Relaxed crystal structures

Hf3CuO (Cmcm), relaxed in r2SCAN:
{"group": "Cmcm", "cell": {"a": 3.335, "b": 10.881, "c": 8.677}, "sites": [["Hf", "4c", 0, 0.0583, 0.25], ["Hf", "8f", 0, 0.3662, 0.0534], ["Cu", "4c", 0, 0.7512, 0.25], ["O", "4a", 0, 0, 0]]}

HfCuGe (Pnma), relaxed in PBEsol:
{"group": "Pnma", "cell": {"a": 6.428, "b": 3.934, "c": 7.323}, "sites": [["Hf", "4c", 0.0106, 0.25, 0.6936], ["Cu", "4c", 0.1714, 0.25, 0.0778], ["Ge", "4c", 0.778, 0.25, 0.1018]]}

HfPdCu (P4/nmm), relaxed in r2SCAN:
{"group": "P4/nmm", "origin": 2, "cell": {"a": 3.392, "c": 8.335}, "sites": [["Hf", "2c", 0.25, 0.25, 0.7519], ["Pd", "2c", 0.25, 0.25, 0.4032], ["Cu", "2c", 0.25, 0.25, 0.0731]]}
